Relaxed structures: GaAs/In0.75Al0.25As0.0625P0.9375 on GaAs(001)

Each layer is strained to the substrate's lattice, and an alloy is one quasirandom cell.

A superlattice of the two layers (Al5As25Ga24In19P23), relaxed in r2SCAN:
96
Lattice="7.9917 0 0 0 7.9917 0 0 0 34.7421" pbc="T T T"
Ga 4.008 4.01 0.724
Ga 7.983 4.015 0.704
Ga 4.009 7.978 0.725
Ga 7.983 7.974 0.713
As 1.995 4.015 2.114
As 6 3.997 2.137
As 1.996 7.972 2.117
As 5.999 7.991 2.141
Ga 1.996 1.999 3.51
Ga 5.997 1.999 3.54
Ga 1.997 5.993 3.542
Ga 5.996 5.993 3.542
As 0.008 1.998 4.94
As 3.989 1.999 4.935
As 3.996 5.993 4.947
As 0.001 5.994 4.95
Ga 0.002 0.001 6.353
Ga 3.994 0.002 6.351
Ga 0.003 3.994 6.353
Ga 3.994 3.994 6.352
As 1.999 0 7.762
As 5.994 0.001 7.759
As 1.999 3.996 7.761
As 5.994 3.994 7.758
Ga 1.998 1.998 9.166
Ga 5.995 1.998 9.166
Ga 1.998 5.993 9.169
Ga 5.994 5.993 9.169
As 0.001 1.999 10.575
As 3.996 1.999 10.572
As 0.002 5.992 10.581
As 3.995 5.993 10.579
Ga 0.002 0.004 11.986
Ga 3.994 0.004 11.982
Ga 0.002 3.992 11.992
Ga 3.994 3.992 11.986
As 2 0.01 13.396
As 5.991 0.005 13.387
As 2.002 3.986 13.404
As 5.989 3.991 13.395
Ga 2.003 1.994 14.836
Ga 5.988 1.994 14.81
Ga 2.003 5.998 14.794
Ga 5.988 5.998 14.791
As 4.011 1.983 16.235
As 7.976 1.993 16.212
As -0.001 5.998 16.168
As 3.996 6.009 16.192
In 4.011 4.017 17.838
In 7.974 4.017 17.822
In 7.975 7.97 17.837
In 4.013 7.97 17.89
P 1.989 3.994 19.326
P 1.972 0.001 19.37
P 6 4.103 19.39
P 6.021 7.886 19.436
In 6.014 2.018 20.819
Al 6.017 5.973 20.83
In 1.963 2.018 20.88
In 1.962 5.973 20.876
P 4.114 5.99 22.21
P 4.015 1.996 22.321
P 7.859 5.889 22.33
P 7.955 2.101 22.424
In 4.056 4.026 23.789
Al 7.93 4.015 23.802
In 4.063 7.955 23.785
In 7.927 7.971 23.798
P 1.901 4.022 25.113
P 2.005 7.972 25.21
P 6.088 4.007 25.329
P 5.988 7.982 25.426
In 2.019 2.027 26.663
Al 5.972 2.019 26.669
In 1.976 5.969 26.707
Al 6.01 5.974 26.706
P 4.108 2.022 28.103
P 4.098 5.968 28.08
P 7.884 5.988 28.125
As 7.882 2.002 28.151
In 4.06 7.975 29.614
In 4.06 4.012 29.663
In 7.936 4.05 29.721
In 7.939 7.936 29.709
P 2.018 4.003 31.131
P 2.028 7.985 31.11
P 5.979 4.104 31.308
P 5.969 7.882 31.284
In 2.005 1.992 32.641
In 5.99 1.991 32.689
In 2.018 6 32.66
Al 5.981 5.999 32.709
P 4.085 5.996 34.134
P 7.911 6 34.103
P 0.014 1.993 34.191
P 3.985 1.997 34.205
